Relaxed point defects in HfRhSi (Pnma)

Each is one defect in a periodic cell, named by the atoms that it adds and removes. Nearby atoms may have rearranged, and its site needn't be the most stable one. Unless it was free, the lattice is the bulk crystal's, which may come from another functional.

Tc in place of one Hf atom (Hf15Rh16Si16Tc), relaxed in r2SCAN:
48
Lattice="-6.4908 0 7.4075 -6.4908 0 -7.4075 6.4908 -7.7982 0" pbc="T T T"
Si -1.71 -4.967 -6.518
Tc 0.141 -6.823 -6.134
Hf -3.112 -2.969 -5.071
Si -5.111 -0.932 -4.667
Rh -0.985 -4.91 -4.17
Rh -7.476 -0.938 -4.17
Rh 0.954 -6.823 -3.285
Rh -5.505 -2.891 -3.229
Si -1.486 -6.823 -2.789
Si -7.954 -2.912 -2.844
Si -1.463 -2.937 -2.844
Hf -3.393 -0.995 -2.374
Hf -3.392 -4.869 -2.312
Hf -9.883 -0.98 -2.312
Hf -6.626 -4.875 -1.365
Hf -0.13 -4.887 -1.345
Hf -6.62 -0.962 -1.345
Si 1.782 -6.823 -0.895
Si -4.706 -2.9 -0.866
Si -4.766 -6.823 -0.719
Rh 4.206 -6.823 -0.555
Rh -2.294 -6.823 -0.462
Rh -8.737 -2.972 -0.453
Rh -2.247 -2.877 -0.453
Rh 2.309 -4.886 0.492
Rh -4.214 -4.832 0.482
Rh -10.705 -1.017 0.482
Rh -4.182 -0.963 0.492
Si -1.778 -4.868 0.873
Si -8.269 -0.98 0.873
Si -1.71 -0.881 0.89
Hf 0.143 -6.823 1.36
Hf 0.14 -2.981 1.371
Hf -6.351 -2.868 1.371
Hf -3.156 -6.823 2.298
Hf -3.112 -2.88 2.336
Hf 3.426 -6.823 2.353
Si -5.111 -4.917 2.741
Si 1.48 -4.899 2.856
Si -5.01 -0.949 2.856
Rh -0.974 -4.872 3.22
Rh -7.465 -0.977 3.22
Rh -5.505 -2.957 4.178
Rh 0.973 -6.823 4.273
Si -1.47 -6.823 4.541
Hf -3.393 -4.853 5.033
Hf -6.626 -0.973 6.042
Si -4.706 -2.949 6.542

Tc in place of one Rh atom (Hf16Rh15Si16Tc), relaxed in r2SCAN:
48
Lattice="-6.4908 0 7.4075 -6.4908 0 -7.4075 6.4908 -7.7982 0" pbc="T T T"
Si -1.765 -4.868 -6.532
Hf 0.147 -6.821 -6.052
Hf -3.106 -2.941 -5.081
Si -5.049 -0.996 -4.58
Rh -0.974 -4.854 -4.184
Rh -7.466 -0.988 -4.184
Tc 1.037 -6.82 -3.229
Rh -5.516 -2.938 -3.219
Si -1.44 -6.82 -2.842
Si -7.943 -2.928 -2.824
Si -1.452 -2.915 -2.824
Hf -3.364 -4.878 -2.33
Hf -9.855 -0.964 -2.33
Hf -3.395 -0.948 -2.316
Hf -6.613 -4.881 -1.359
Hf -0.114 -4.895 -1.365
Hf -6.604 -0.947 -1.366
Si -4.704 -6.82 -0.862
Si 1.797 -6.821 -0.858
Si -4.709 -2.922 -0.874
Rh -2.283 -6.82 -0.483
Rh 4.247 -6.82 -0.475
Rh -8.763 -2.927 -0.498
Rh -2.272 -2.916 -0.498
Rh -4.209 -4.862 0.503
Rh 2.285 -4.868 0.498
Rh -10.7 -0.981 0.504
Rh -4.206 -0.975 0.498
Si -1.773 -4.868 0.861
Si -8.263 -0.975 0.861
Si -1.764 -0.975 0.874
Hf 0.133 -6.821 1.37
Hf -6.358 -2.897 1.358
Hf 0.133 -2.945 1.358
Hf -3.145 -6.821 2.327
Hf 3.382 -6.821 2.332
Hf -3.105 -2.901 2.326
Si 1.471 -4.879 2.847
Si -5.049 -4.847 2.826
Si -5.02 -0.964 2.846
Rh -0.988 -4.871 3.222
Rh -7.478 -0.972 3.221
Rh 0.971 -6.821 4.196
Rh -5.515 -2.905 4.188
Si -1.454 -6.821 4.566
Hf -3.395 -4.895 5.091
Hf -6.612 -0.963 6.049
Si -4.709 -2.921 6.534

Tc in place of one Si atom (Hf16Rh16Si15Tc), relaxed in r2SCAN:
48
Lattice="-6.4908 0 7.4075 -6.4908 0 -7.4075 6.4908 -7.7982 0" pbc="T T T"
Si -1.753 -4.842 -6.527
Hf 0.126 -6.823 -6.072
Hf -3.101 -2.896 -5.063
Si -5.039 -0.98 -4.578
Rh -0.992 -4.864 -4.19
Rh -7.483 -0.985 -4.19
Rh 0.928 -6.823 -3.282
Rh -5.497 -2.927 -3.223
Si -1.468 -6.823 -2.836
Si -7.952 -2.933 -2.82
Si -1.461 -2.915 -2.82
Hf -3.377 -4.887 -2.333
Hf -9.868 -0.962 -2.333
Hf -3.382 -0.916 -2.317
Hf -0.132 -4.851 -1.361
Hf -6.623 -0.998 -1.361
Hf -6.624 -4.871 -1.349
Si -4.727 -6.823 -0.88
Tc 1.666 -6.823 -0.867
Si -4.703 -2.936 -0.881
Rh -2.321 -6.823 -0.507
Rh 4.304 -6.823 -0.47
Rh -8.773 -2.92 -0.487
Rh -2.282 -2.929 -0.487
Rh -4.222 -4.871 0.487
Rh 2.316 -4.825 0.538
Rh -10.713 -0.978 0.487
Rh -4.175 -1.024 0.538
Si -1.781 -4.887 0.863
Si -8.271 -0.961 0.863
Si -1.753 -1.007 0.88
Hf 0.121 -6.823 1.297
Hf -6.346 -2.902 1.348
Hf 0.145 -2.946 1.348
Hf 3.393 -6.823 2.32
Hf -3.101 -2.953 2.345
Hf -3.129 -6.823 2.364
Si -5.039 -4.869 2.829
Si 1.456 -4.884 2.845
Si -5.035 -0.965 2.845
Rh -0.977 -4.861 3.223
Rh -7.467 -0.988 3.223
Rh 0.979 -6.823 4.173
Rh -5.497 -2.921 4.185
Si -1.437 -6.823 4.558
Hf -3.382 -4.932 5.091
Hf -6.624 -0.978 6.058
Si -4.703 -2.913 6.526
